Relaxed structures from a DFT study of Au on Ir's site at the 1/2⟨110⟩ 60° dislocation in Ir (Fm-3m)

They can include metastable forms and reference structures, such as a clean host or a free molecule. Learned potentials proposed many of the starting structures, and made any amorphous part.

The defect in the dipole's cell (AuIr629), relaxed in PBEsol with the first 429 atoms held:
630
Lattice="41.2196 0 -0.6772 1.2199 26.5685 0.7014 0 0 8.1259" pbc="T T T"
Ir 34.02 0.874 -0.262
Ir 29.19 1.041 -0.292
Ir 24.336 1.26 -0.314
Ir 38.848 0.854 -0.192
Ir 35.643 3.057 -0.193
Ir 30.854 3.17 -0.224
Ir 26.027 3.374 -0.24
Ir 32.51 5.323 -0.163
Ir 27.737 5.492 -0.171
Ir 22.82 5.698 -0.175
Ir 40.429 3.069 -0.131
Ir 37.247 5.254 -0.142
Ir 34.148 7.5 -0.118
Ir 38.822 7.468 -0.115
Ir 29.502 7.641 -0.119
Ir 24.94 7.872 -0.109
Ir 20.484 8.04 -0.073
Ir 35.735 9.694 -0.085
Ir 40.367 9.702 -0.11
Ir 31.114 9.81 -0.072
Ir 26.536 10.019 -0.053
Ir 37.292 11.902 -0.063
Ir 38.824 14.131 -0.053
Ir 40.341 16.377 -0.074
Ir 41.806 18.627 -0.056
Ir 16.011 7.983 0.024
Ir 32.693 11.983 -0.032
Ir 28.119 12.183 -0.007
Ir 34.266 14.157 0.003
Ir 29.71 14.351 0.036
Ir 35.823 16.353 0.028
Ir 31.289 16.51 0.081
Ir 37.31 18.581 0.092
Ir 32.864 18.65 0.14
Ir 28.342 18.902 0.157
Ir 35.217 20.875 0.216
Ir 30.177 21.048 0.21
Ir 11.497 7.925 0.259
Ir 40.238 20.882 0.269
Ir 36.831 23.016 0.337
Ir 31.897 23.159 0.285
Ir 27.056 23.379 0.269
Ir 28.732 25.497 0.338
Ir 8.376 9.992 0.387
Ir 5.27 12.09 0.448
Ir 6.76 14.384 0.36
Ir 3.665 16.476 0.445
Ir 38.463 25.213 0.425
Ir 33.594 25.281 0.363
Ir 2.274 7.549 0.544
Ir 6.922 7.704 0.468
Ir 3.773 9.811 0.503
Ir 2.172 14.21 0.516
Ir 41.779 23.073 0.463
Ir 2.463 0.949 0.604
Ir 3.997 3.19 0.607
Ir 0.762 5.301 0.563
Ir 5.506 5.436 0.586
Ir 0.671 11.952 0.553
Ir 7.292 1.122 0.678
Ir 8.803 3.365 0.669
Ir 10.305 5.602 0.677
Ir 13.699 3.519 0.879
Ir 21.9 1.357 1.022
Ir 18.641 3.585 1.041
Ir 36.431 0.846 1.119
Ir 31.609 0.943 1.074
Ir 26.766 1.15 1.052
Ir 33.252 3.097 1.143
Ir 28.447 3.265 1.122
Ir 23.597 3.489 1.104
Ir 15.245 5.711 1.092
Ir 38.034 3.048 1.187
Ir 34.88 5.274 1.2
Ir 39.614 5.263 1.228
Ir 30.131 5.398 1.186
Ir 25.317 5.599 1.183
Ir 20.22 5.746 1.175
Ir 36.484 7.469 1.239
Ir 41.159 7.496 1.235
Ir 31.819 7.558 1.235
Ir 27.206 7.746 1.238
Ir 18.258 8.008 1.315
Ir 22.705 7.995 1.259
Ir 33.421 9.737 1.276
Ir 38.051 9.682 1.26
Ir 28.818 9.905 1.289
Ir 24.265 10.141 1.319
Ir 34.992 11.925 1.309
Ir 39.591 11.913 1.266
Ir 30.401 12.073 1.334
Ir 36.546 14.123 1.334
Ir 41.104 14.159 1.255
Ir 38.084 16.353 1.338
Ir 3.972 20.985 1.343
Ir 2.131 25.277 1.271
Ir 25.842 12.299 1.363
Ir 31.987 14.239 1.375
Ir 27.432 14.466 1.405
Ir 33.558 16.403 1.414
Ir 39.549 18.618 1.397
Ir 5.482 23.209 1.39
Ir 6.988 25.452 1.382
Ir 13.752 7.978 1.495
Ir 29.015 16.632 1.451
Ir 35.088 18.574 1.476
Ir 30.62 18.785 1.506
Ir 32.638 20.94 1.566
Ir 37.769 20.859 1.583
Ir 27.77 21.151 1.564
Ir 29.471 23.274 1.63
Ir 9.222 7.81 1.74
Ir 10.664 10.097 1.656
Ir 7.565 12.187 1.735
Ir 5.95 16.577 1.71
Ir 39.316 23.04 1.737
Ir 34.341 23.053 1.656
Ir 36.027 25.218 1.743
Ir 31.159 25.386 1.703
Ir 26.309 25.604 1.682
Ir 6.079 9.893 1.807
Ir 4.466 14.286 1.794
Ir 40.907 25.24 1.843
Ir 0.049 0.886 1.904
Ir 1.602 3.119 1.934
Ir 3.131 5.362 1.928
Ir 4.603 7.618 1.871
Ir 1.461 9.747 1.895
Ir 2.972 12.011 1.86
Ir 1.386 16.41 1.887
Ir 2.84 18.652 1.851
Ir 4.875 1.031 1.997
Ir 6.399 3.274 1.99
Ir 7.892 5.521 1.958
Ir 11.224 3.461 2.081
Ir 16.165 3.555 2.34
Ir 12.782 5.647 2.277
Ir 34.02 0.874 2.447
Ir 29.19 1.041 2.416
Ir 24.336 1.26 2.395
Ir 21.138 3.581 2.435
Ir 1.477 20.935 2.418
Ir 38.848 0.854 2.517
Ir 35.643 3.057 2.515
Ir 30.854 3.17 2.485
Ir 26.027 3.374 2.469
Ir 32.51 5.323 2.546
Ir 27.737 5.492 2.538
Ir 17.706 5.741 2.507
Ir 22.82 5.698 2.534
Ir 40.429 3.069 2.577
Ir 37.247 5.254 2.567
Ir 34.148 7.5 2.59
Ir 38.822 7.468 2.594
Ir 29.502 7.641 2.589
Ir 24.94 7.872 2.6
Ir 20.484 8.04 2.636
Ir 35.735 9.694 2.624
Ir 40.367 9.702 2.598
Ir 31.114 9.81 2.636
Ir 37.292 11.902 2.645
Ir 40.341 16.377 2.635
Ir 16.011 7.983 2.732
Ir 26.536 10.019 2.656
Ir 32.693 11.983 2.677
Ir 28.119 12.183 2.702
Ir 38.824 14.131 2.655
Ir 34.266 14.157 2.712
Ir 29.71 14.351 2.745
Ir 35.823 16.353 2.737
Ir 41.806 18.627 2.653
Ir 3.046 23.114 2.665
Ir 4.559 25.355 2.693
Ir 31.289 16.51 2.79
Ir 37.31 18.581 2.8
Ir 32.864 18.65 2.849
Ir 28.342 18.902 2.866
Ir 35.217 20.875 2.925
Ir 30.177 21.048 2.919
Ir 11.497 7.925 2.968
Ir 40.238 20.882 2.977
Ir 36.831 23.016 3.045
Ir 31.897 23.159 2.993
Ir 27.056 23.379 2.977
Ir 28.732 25.497 3.046
Ir 8.376 9.992 3.096
Ir 6.76 14.384 3.069
Ir 5.106 18.754 3.079
Ir 38.463 25.213 3.134
Ir 33.594 25.281 3.072
Ir 6.922 7.704 3.177
Ir 3.773 9.811 3.212
Ir 5.27 12.09 3.156
Ir 2.172 14.21 3.225
Ir 3.665 16.476 3.154
Ir 41.779 23.073 3.171
Ir 2.463 0.949 3.312
Ir 3.997 3.19 3.316
Ir 0.762 5.301 3.272
Ir 5.506 5.436 3.295
Ir 2.274 7.549 3.253
Ir 0.671 11.952 3.262
Ir 7.292 1.122 3.386
Ir 8.803 3.365 3.377
Ir 10.305 5.602 3.386
Ir 13.699 3.519 3.587
Ir 21.9 1.357 3.731
Ir 18.641 3.585 3.749
Ir 36.431 0.846 3.828
Ir 31.609 0.943 3.783
Ir 26.766 1.15 3.761
Ir 28.447 3.265 3.831
Ir 23.597 3.489 3.813
Ir 15.245 5.711 3.801
Ir 38.034 3.048 3.895
Ir 33.252 3.097 3.852
Ir 34.88 5.274 3.908
Ir 39.614 5.263 3.937
Ir 30.131 5.398 3.894
Ir 25.317 5.599 3.892
Ir 20.22 5.746 3.883
Ir 36.484 7.469 3.947
Ir 41.159 7.496 3.944
Ir 31.819 7.558 3.943
Ir 27.206 7.746 3.947
Ir 18.258 8.008 4.023
Ir 22.705 7.995 3.968
Ir 33.421 9.737 3.985
Ir 38.051 9.682 3.968
Ir 28.818 9.905 3.998
Ir 24.265 10.141 4.028
Ir 34.992 11.925 4.018
Ir 39.591 11.913 3.974
Ir 30.401 12.073 4.043
Ir 36.546 14.123 4.043
Ir 41.104 14.159 3.963
Ir 38.084 16.353 4.047
Ir 2.131 25.277 3.98
Ir 25.842 12.299 4.071
Ir 31.987 14.239 4.084
Ir 27.432 14.466 4.114
Ir 33.558 16.403 4.122
Ir 39.549 18.618 4.106
Ir 3.972 20.985 4.051
Ir 5.482 23.209 4.098
Ir 6.988 25.452 4.091
Ir 13.752 7.978 4.203
Ir 29.015 16.632 4.16
Ir 35.088 18.574 4.184
Ir 30.62 18.785 4.215
Ir 32.638 20.94 4.275
Ir 37.769 20.859 4.292
Ir 27.77 21.151 4.273
Ir 29.471 23.274 4.339
Ir 9.222 7.81 4.449
Ir 10.664 10.097 4.365
Ir 7.565 12.187 4.444
Ir 5.95 16.577 4.419
Ir 39.316 23.04 4.446
Ir 34.341 23.053 4.365
Ir 31.159 25.386 4.411
Ir 26.309 25.604 4.39
Ir 6.079 9.893 4.516
Ir 4.466 14.286 4.503
Ir 36.027 25.218 4.452
Ir 0.049 0.886 4.613
Ir 1.602 3.119 4.642
Ir 3.131 5.362 4.637
Ir 4.603 7.618 4.579
Ir 1.461 9.747 4.604
Ir 2.972 12.011 4.569
Ir 1.386 16.41 4.595
Ir 2.84 18.652 4.56
Ir 40.907 25.24 4.552
Ir 4.875 1.031 4.705
Ir 6.399 3.274 4.699
Ir 7.892 5.521 4.667
Ir 11.224 3.461 4.79
Ir 16.165 3.555 5.048
Ir 12.782 5.647 4.985
Ir 29.19 1.041 5.125
Ir 24.336 1.26 5.103
Ir 21.138 3.581 5.144
Ir 1.477 20.935 5.127
Ir 34.02 0.874 5.156
Ir 38.848 0.854 5.226
Ir 35.643 3.057 5.224
Ir 30.854 3.17 5.194
Ir 26.027 3.374 5.178
Ir 27.737 5.492 5.246
Ir 17.706 5.741 5.216
Ir 22.82 5.698 5.243
Ir 40.429 3.069 5.286
Ir 32.51 5.323 5.254
Ir 37.247 5.254 5.275
Ir 34.148 7.5 5.299
Ir 38.822 7.468 5.302
Ir 29.502 7.641 5.298
Ir 24.94 7.872 5.308
Ir 20.484 8.04 5.344
Ir 35.735 9.694 5.333
Ir 40.367 9.702 5.307
Ir 31.114 9.81 5.345
Ir 40.341 16.377 5.343
Ir 16.011 7.983 5.441
Ir 26.536 10.019 5.365
Ir 37.292 11.902 5.354
Ir 32.693 11.983 5.385
Ir 28.119 12.183 5.411
Ir 38.824 14.131 5.364
Ir 34.266 14.157 5.42
Ir 35.823 16.353 5.446
Ir 41.806 18.627 5.361
Ir 3.046 23.114 5.374
Ir 4.559 25.355 5.402
Ir 29.71 14.351 5.454
Ir 31.289 16.51 5.499
Ir 37.31 18.581 5.509
Ir 32.864 18.65 5.557
Ir 28.342 18.902 5.574
Ir 35.217 20.875 5.634
Ir 30.177 21.048 5.628
Ir 11.497 7.925 5.676
Ir 40.238 20.882 5.686
Ir 31.897 23.159 5.702
Ir 27.056 23.379 5.686
Ir 8.376 9.992 5.804
Ir 6.76 14.384 5.778
Ir 5.106 18.754 5.788
Ir 36.831 23.016 5.754
Ir 38.463 25.213 5.842
Ir 33.594 25.281 5.78
Ir 28.732 25.497 5.755
Ir 6.922 7.704 5.885
Ir 3.773 9.811 5.921
Ir 5.27 12.09 5.865
Ir 2.172 14.21 5.933
Ir 3.665 16.476 5.862
Ir 41.779 23.073 5.88
Ir 2.463 0.949 6.021
Ir 3.997 3.19 6.024
Ir 0.762 5.301 5.981
Ir 5.506 5.436 6.003
Ir 2.274 7.549 5.961
Ir 0.671 11.952 5.971
Ir 7.292 1.122 6.095
Ir 8.803 3.365 6.086
Ir 10.305 5.602 6.094
Ir 13.699 3.519 6.296
Ir 21.9 1.357 6.439
Ir 36.431 0.846 6.537
Ir 31.609 0.943 6.492
Ir 26.766 1.15 6.47
Ir 28.447 3.265 6.539
Ir 23.597 3.489 6.521
Ir 18.641 3.585 6.458
Ir 15.245 5.711 6.509
Ir 38.034 3.048 6.604
Ir 33.252 3.097 6.561
Ir 34.88 5.274 6.617
Ir 39.614 5.263 6.645
Ir 30.131 5.398 6.603
Ir 25.317 5.599 6.6
Ir 20.22 5.746 6.592
Ir 36.484 7.469 6.656
Ir 41.159 7.496 6.652
Ir 31.819 7.558 6.652
Ir 27.206 7.746 6.655
Ir 18.258 8.008 6.732
Ir 22.705 7.995 6.677
Ir 33.421 9.737 6.694
Ir 38.051 9.682 6.677
Ir 28.818 9.905 6.707
Ir 24.265 10.141 6.737
Ir 34.992 11.925 6.726
Ir 39.591 11.913 6.683
Ir 41.104 14.159 6.672
Ir 2.131 25.277 6.689
Ir 30.401 12.073 6.752
Ir 25.842 12.299 6.78
Ir 36.546 14.123 6.752
Ir 31.987 14.239 6.792
Ir 27.432 14.466 6.823
Ir 33.558 16.403 6.831
Ir 38.084 16.353 6.755
Ir 39.549 18.618 6.814
Ir 3.972 20.985 6.76
Ir 5.482 23.209 6.807
Ir 6.988 25.452 6.799
Ir 13.752 7.978 6.912
Ir 29.015 16.632 6.869
Ir 35.088 18.574 6.893
Ir 30.62 18.785 6.923
Ir 32.638 20.94 6.983
Ir 37.769 20.859 7.001
Ir 27.77 21.151 6.981
Ir 29.471 23.274 7.048
Ir 10.664 10.097 7.074
Ir 5.95 16.577 7.128
Ir 34.341 23.053 7.074
Ir 31.159 25.386 7.12
Ir 26.309 25.604 7.099
Ir 9.222 7.81 7.158
Ir 6.079 9.893 7.224
Ir 7.565 12.187 7.153
Ir 4.466 14.286 7.211
Ir 39.316 23.04 7.155
Ir 36.027 25.218 7.16
Ir 0.049 0.886 7.322
Ir 3.131 5.362 7.346
Ir 4.603 7.618 7.288
Ir 1.461 9.747 7.313
Ir 2.972 12.011 7.277
Ir 1.386 16.41 7.304
Ir 2.84 18.652 7.269
Ir 40.907 25.24 7.261
Ir 4.875 1.031 7.414
Ir 1.602 3.119 7.351
Ir 6.399 3.274 7.407
Ir 7.892 5.521 7.376
Ir 11.224 3.461 7.498
Ir 12.782 5.647 7.694
Ir 16.165 3.555 7.757
Ir 1.477 20.935 7.836
Ir 21.138 3.581 7.852
Ir 17.706 5.741 7.925
Ir 3.046 23.114 8.083
Ir 4.559 25.355 8.11
Ir 5.106 18.754 8.497
Ir 21.997 10.23 -0.011
Ir 23.564 12.402 0.024
Ir 17.476 10.244 0.074
Ir 19.003 12.491 0.071
Ir 25.147 14.57 0.064
Ir 15.95 14.679 0.139
Ir 20.554 14.691 0.09
Ir 26.728 16.74 0.108
Ir 22.123 16.886 0.119
Ir 12.945 10.177 0.213
Ir 14.443 12.431 0.159
Ir 11.35 14.569 0.23
Ir 23.709 19.074 0.159
Ir 25.384 21.239 0.206
Ir 9.858 12.287 0.304
Ir 23.893 25.695 0.314
Ir 12.143 1.307 0.775
Ir 17.028 1.386 0.949
Ir 19.734 10.256 1.378
Ir 21.285 12.466 1.397
Ir 22.851 14.649 1.431
Ir 15.216 10.218 1.49
Ir 16.725 12.462 1.461
Ir 13.65 14.633 1.533
Ir 18.252 14.7 1.465
Ir 24.43 16.827 1.468
Ir 15.171 16.894 1.518
Ir 19.806 16.919 1.479
Ir 12.033 19.035 1.537
Ir 26.04 19 1.513
Ir 16.707 19.13 1.474
Ir 21.387 19.122 1.512
Ir 8.786 21.141 1.481
Ir 13.533 21.288 1.504
Ir 18.269 21.351 1.538
Ir 10.29 23.389 1.456
Ir 15.078 23.527 1.516
Ir 11.818 25.632 1.455
Ir 12.152 12.371 1.579
Ir 9.053 14.484 1.646
Ir 10.542 16.766 1.584
Ir 7.395 18.868 1.627
Ir 23.011 21.307 1.554
Ir 24.653 23.468 1.614
Ir 19.869 23.56 1.579
Ir 16.651 25.747 1.565
Ir 21.484 25.75 1.647
Ir 9.718 1.219 2.072
Ir 14.583 1.354 2.225
Ir 19.47 1.398 2.348
Ir 21.997 10.229 2.698
Ir 23.564 12.402 2.733
Ir 17.475 10.244 2.783
Ir 19.006 12.479 2.777
Ir 25.146 14.57 2.772
Ir 15.951 14.675 2.846
Ir 20.552 14.694 2.8
Ir 26.728 16.74 2.817
Ir 17.496 16.883 2.827
Ir 22.12 16.888 2.829
Ir 19.084 19.142 2.843
Ir 6.394 21.056 2.807
Ir 11.163 21.221 2.849
Ir 7.887 23.301 2.78
Ir 12.684 23.466 2.838
Ir 9.406 25.544 2.772
Ir 12.945 10.177 2.922
Ir 14.443 12.428 2.866
Ir 11.348 14.567 2.938
Ir 12.851 16.836 2.895
Ir 9.706 18.96 2.923
Ir 14.334 19.091 2.855
Ir 23.72 19.073 2.867
Ir 25.383 21.24 2.915
Ir 20.645 21.347 2.898
Ir 15.89 21.371 2.851
Ir 17.476 23.56 2.904
Ir 14.23 25.705 2.856
Ir 9.858 12.286 3.014
Ir 8.242 16.68 2.993
Ir 22.262 23.531 2.953
Ir 23.893 25.696 3.023
Ir 19.072 25.766 2.971
Ir 12.145 1.304 3.484
Ir 17.028 1.387 3.657
Ir 19.734 10.258 4.088
Ir 21.285 12.468 4.106
Ir 22.852 14.648 4.139
Ir 15.216 10.218 4.199
Ir 16.726 12.463 4.17
Ir 13.649 14.633 4.242
Ir 18.251 14.698 4.174
Ir 24.428 16.827 4.177
Ir 15.149 16.852 4.222
Ir 19.797 16.926 4.191
Ir 12.032 19.034 4.243
Ir 26.037 19 4.222
Au 16.708 19.136 4.218
Ir 21.388 19.123 4.22
Ir 8.787 21.142 4.19
Ir 13.543 21.282 4.214
Ir 18.304 21.392 4.243
Ir 10.288 23.389 4.165
Ir 15.078 23.529 4.223
Ir 11.819 25.63 4.164
Ir 12.155 12.375 4.288
Ir 10.543 16.768 4.293
Ir 7.397 18.868 4.335
Ir 23.01 21.307 4.263
Ir 24.653 23.468 4.322
Ir 19.871 23.561 4.289
Ir 16.651 25.746 4.274
Ir 9.053 14.483 4.354
Ir 21.479 25.746 4.355
Ir 9.718 1.219 4.781
Ir 14.583 1.354 4.934
Ir 19.47 1.398 5.056
Ir 21.998 10.229 5.406
Ir 23.564 12.402 5.441
Ir 17.475 10.244 5.492
Ir 19.006 12.479 5.487
Ir 25.146 14.57 5.481
Ir 20.552 14.694 5.507
Ir 26.728 16.74 5.525
Ir 22.119 16.888 5.536
Ir 6.394 21.055 5.516
Ir 7.887 23.302 5.489
Ir 12.684 23.466 5.545
Ir 9.406 25.545 5.482
Ir 12.945 10.177 5.63
Ir 14.443 12.427 5.577
Ir 11.348 14.568 5.648
Ir 15.951 14.673 5.558
Ir 12.851 16.836 5.607
Ir 17.495 16.883 5.571
Ir 9.706 18.959 5.633
Ir 14.333 19.092 5.6
Ir 19.082 19.144 5.591
Ir 23.719 19.073 5.577
Ir 11.163 21.221 5.557
Ir 25.383 21.24 5.624
Ir 20.645 21.348 5.61
Ir 15.891 21.371 5.599
Ir 17.476 23.561 5.615
Ir 14.231 25.705 5.567
Ir 9.858 12.286 5.722
Ir 8.242 16.679 5.702
Ir 22.262 23.532 5.664
Ir 23.893 25.696 5.731
Ir 19.072 25.766 5.68
Ir 12.144 1.307 6.192
Ir 17.028 1.387 6.366
Ir 19.734 10.257 6.796
Ir 21.285 12.466 6.815
Ir 22.851 14.649 6.847
Ir 15.215 10.218 6.908
Ir 16.726 12.461 6.879
Ir 18.252 14.7 6.881
Ir 24.43 16.826 6.885
Ir 15.172 16.893 6.924
Ir 19.805 16.919 6.9
Ir 26.039 19 6.931
Ir 21.386 19.122 6.926
Ir 8.786 21.142 6.898
Ir 13.532 21.289 6.924
Ir 18.27 21.351 6.943
Ir 10.29 23.389 6.873
Ir 15.078 23.528 6.93
Ir 11.819 25.632 6.872
Ir 12.153 12.371 6.998
Ir 13.65 14.633 6.951
Ir 10.542 16.766 7.002
Ir 7.396 18.869 7.044
Ir 12.033 19.035 6.951
Ir 16.706 19.134 6.964
Ir 23.011 21.308 6.972
Ir 24.653 23.468 7.031
Ir 19.869 23.559 6.998
Ir 16.652 25.747 6.983
Ir 9.053 14.484 7.062
Ir 21.484 25.75 7.066
Ir 9.719 1.218 7.489
Ir 14.58 1.355 7.642
Ir 19.469 1.398 7.765
Ir 6.395 21.055 8.225
Ir 7.887 23.302 8.198
Ir 9.406 25.545 8.19
Ir 12.855 16.836 8.314
Ir 17.488 16.917 8.264
Ir 9.716 18.96 8.34
Ir 14.365 19.095 8.29
Ir 19.049 19.142 8.281
Ir 11.16 21.222 8.266
Ir 15.902 21.338 8.288
Ir 20.641 21.346 8.317
Ir 12.682 23.468 8.255
Ir 17.477 23.557 8.323
Ir 14.236 25.695 8.275
Ir 8.241 16.681 8.411
Ir 22.258 23.53 8.371
Ir 19.07 25.763 8.388

The defect in the perfect supercell (AuIr242), relaxed in PBEsol with the first 39 atoms held:
243
Lattice="21.1117 0 1.3543 11.7287 19.9043 1.3543 0 0 8.1259" pbc="T T T"
Ir 7.037 6.635 1.354
Ir 8.601 8.846 1.354
Ir 7.819 4.423 2.709
Ir 9.383 6.635 2.709
Ir 6.255 8.846 2.709
Ir 10.947 8.846 2.709
Ir 25.021 8.846 2.709
Ir 17.202 11.058 2.709
Ir 21.894 11.058 2.709
Ir 18.766 13.27 2.709
Ir 20.33 15.481 2.709
Ir 7.037 6.635 4.063
Ir 8.601 8.846 4.063
Ir 19.548 11.058 4.063
Ir 21.112 13.27 4.063
Ir 7.819 4.423 5.417
Ir 9.383 6.635 5.417
Ir 6.255 8.846 5.417
Ir 10.947 8.846 5.417
Ir 25.021 8.846 5.417
Ir 17.202 11.058 5.417
Ir 21.894 11.058 5.417
Ir 18.766 13.27 5.417
Ir 20.33 15.481 5.417
Ir 7.037 6.635 6.772
Ir 8.601 8.846 6.772
Ir 19.548 11.058 6.772
Ir 21.112 13.27 6.772
Ir 7.819 4.423 8.126
Ir 9.383 6.635 8.126
Ir 6.255 8.846 8.126
Ir 10.947 8.846 8.126
Ir 25.021 8.846 8.126
Ir 17.202 11.058 8.126
Ir 21.894 11.058 8.126
Ir 18.766 13.27 8.126
Ir 20.33 15.481 8.126
Ir 19.548 11.058 9.48
Ir 21.112 13.27 9.48
Ir 0.039 0 0.018
Ir 2.35 0 1.353
Ir 7.039 0 1.354
Ir 11.725 -0.001 1.355
Ir 16.381 0 1.373
Ir 3.913 2.214 1.355
Ir 8.601 2.212 1.354
Ir 13.29 2.213 1.354
Ir 17.971 2.248 1.374
Ir 5.474 4.423 1.354
Ir 10.165 4.424 1.355
Ir 14.854 4.425 1.354
Ir 11.728 6.634 1.355
Ir 16.419 6.639 1.355
Ir 13.293 8.845 1.354
Ir 10.165 11.056 1.355
Ir 14.856 11.059 1.354
Ir 11.73 13.264 1.355
Ir 13.295 15.479 1.354
Ir 0.004 -0.001 2.709
Ir 4.685 0 2.709
Ir 9.381 0 2.709
Ir 14.071 0 2.708
Ir 18.765 0 2.744
Ir 1.565 2.214 2.709
Ir 6.257 2.21 2.708
Ir 10.945 2.212 2.709
Ir 15.634 2.215 2.711
Ir 20.328 2.208 2.702
Ir 3.128 4.424 2.709
Ir 12.51 4.423 2.708
Ir 17.201 4.428 2.708
Ir 21.896 4.425 2.71
Ir 4.692 6.635 2.709
Ir 14.074 6.637 2.709
Ir 18.766 6.639 2.709
Ir 23.459 6.636 2.709
Ir 15.637 8.849 2.708
Ir 20.329 8.847 2.708
Ir 7.819 11.057 2.709
Ir 12.512 11.055 2.708
Ir 26.584 11.057 2.708
Ir 9.382 13.265 2.709
Ir 14.075 13.267 2.709
Ir 23.457 13.268 2.708
Ir 28.148 13.265 2.709
Ir 10.948 15.476 2.707
Ir 15.639 15.481 2.708
Ir 25.018 15.478 2.709
Ir 29.711 15.474 2.71
Ir 12.515 17.689 2.71
Ir 17.204 17.692 2.709
Ir 21.893 17.692 2.709
Ir 26.579 17.689 2.71
Ir 31.29 17.655 2.727
Ir 2.35 0 4.064
Ir 7.04 0 4.063
Ir 11.736 0 4.063
Ir 16.416 0.001 4.062
Ir 3.914 2.213 4.063
Ir 8.601 2.212 4.063
Ir 13.287 2.214 4.063
Ir 17.982 2.216 4.064
Ir 5.474 4.423 4.063
Ir 10.164 4.424 4.063
Ir 14.852 4.427 4.063
Ir 19.55 4.426 4.063
Ir 11.729 6.635 4.063
Ir 16.422 6.629 4.063
Ir 21.112 6.636 4.063
Ir 13.293 8.846 4.063
Ir 17.982 8.848 4.063
Ir 22.676 8.847 4.063
Ir 10.167 11.056 4.063
Ir 14.857 11.058 4.063
Ir 24.239 11.058 4.063
Ir 11.727 13.275 4.063
Ir 16.42 13.269 4.063
Ir 25.802 13.268 4.064
Ir 13.297 15.477 4.063
Ir 17.985 15.481 4.063
Ir 22.675 15.481 4.063
Ir 27.366 15.479 4.063
Ir 14.862 17.69 4.063
Ir 19.548 17.692 4.063
Ir 24.235 17.69 4.063
Ir 28.933 17.695 4.057
Ir 0.039 -0.001 5.399
Ir 4.696 0 5.416
Ir 9.382 0 5.418
Ir 14.07 -0.001 5.419
Ir 18.767 -0.001 5.382
Ir 1.57 2.215 5.416
Ir 6.256 2.212 5.417
Ir 10.945 2.212 5.417
Ir 15.633 2.215 5.416
Ir 20.328 2.209 5.423
Ir 3.131 4.426 5.417
Ir 12.51 4.423 5.418
Ir 17.201 4.428 5.419
Ir 21.895 4.425 5.417
Ir 4.692 6.636 5.417
Ir 14.074 6.637 5.417
Ir 18.767 6.639 5.417
Ir 23.458 6.636 5.417
Ir 15.637 8.849 5.418
Ir 20.33 8.848 5.417
Ir 7.819 11.057 5.418
Ir 12.512 11.055 5.418
Ir 26.585 11.057 5.417
Ir 9.383 13.265 5.417
Ir 14.076 13.267 5.417
Ir 23.457 13.269 5.417
Ir 28.149 13.268 5.417
Ir 10.949 15.476 5.418
Ir 15.639 15.481 5.418
Ir 25.021 15.48 5.417
Ir 29.711 15.478 5.418
Ir 12.515 17.689 5.415
Ir 17.204 17.693 5.417
Ir 21.892 17.694 5.417
Ir 26.584 17.69 5.417
Ir 31.279 17.688 5.417
Ir 2.353 0 6.772
Ir 7.037 0 6.772
Ir 11.723 0 6.771
Ir 16.381 -0.001 6.753
Ir 3.913 2.213 6.772
Ir 8.601 2.212 6.772
Ir 13.29 2.213 6.772
Ir 17.971 2.249 6.754
Ir 5.474 4.424 6.771
Ir 10.164 4.423 6.771
Ir 14.854 4.425 6.772
Ir 19.549 4.43 6.77
Ir 11.728 6.635 6.771
Ir 16.419 6.64 6.771
Ir 21.112 6.639 6.771
Ir 13.293 8.845 6.772
Ir 17.983 8.848 6.771
Ir 22.676 8.847 6.772
Ir 10.165 11.056 6.771
Ir 14.856 11.059 6.772
Ir 24.24 11.058 6.772
Ir 11.73 13.265 6.771
Ir 16.421 13.27 6.771
Ir 25.802 13.268 6.771
Ir 13.295 15.479 6.772
Ir 17.984 15.481 6.771
Ir 22.675 15.481 6.772
Ir 27.365 15.479 6.771
Ir 14.859 17.691 6.772
Ir 19.548 17.692 6.772
Ir 24.236 17.69 6.771
Ir 28.933 17.695 6.778
Ir 4.697 0 8.127
Ir 9.384 0 8.126
Ir 14.068 -0.001 8.126
Au 18.766 0 8.126
Ir 1.569 2.215 8.127
Ir 6.257 2.212 8.126
Ir 10.947 2.212 8.126
Ir 15.643 2.209 8.126
Ir 20.355 2.249 8.126
Ir 3.131 4.425 8.127
Ir 12.509 4.424 8.126
Ir 17.201 4.43 8.126
Ir 21.896 4.427 8.126
Ir 4.692 6.636 8.126
Ir 14.073 6.636 8.126
Ir 18.766 6.638 8.126
Ir 23.455 6.631 8.126
Ir 15.638 8.847 8.126
Ir 20.33 8.848 8.126
Ir 7.819 11.056 8.126
Ir 12.511 11.057 8.126
Ir 26.585 11.058 8.126
Ir 9.383 13.266 8.126
Ir 14.076 13.268 8.126
Ir 23.457 13.268 8.126
Ir 28.147 13.265 8.125
Ir 10.948 15.475 8.125
Ir 15.64 15.48 8.126
Ir 25.018 15.479 8.125
Ir 29.711 15.474 8.124
Ir 12.506 17.696 8.126
Ir 17.202 17.692 8.126
Ir 21.892 17.692 8.126
Ir 26.58 17.689 8.124
Ir 31.29 17.656 8.107
Ir 19.549 4.43 9.482
Ir 21.113 6.639 9.481
Ir 17.984 8.848 9.48
Ir 22.675 8.846 9.48
Ir 24.238 11.056 9.48
Ir 16.421 13.27 9.48
Ir 25.805 13.273 9.48
Ir 17.985 15.481 9.48
Ir 22.675 15.48 9.48
Ir 27.365 15.477 9.48
Ir 14.859 17.691 9.48
Ir 19.548 17.693 9.48
Ir 24.237 17.691 9.48
Ir 28.906 17.655 9.481
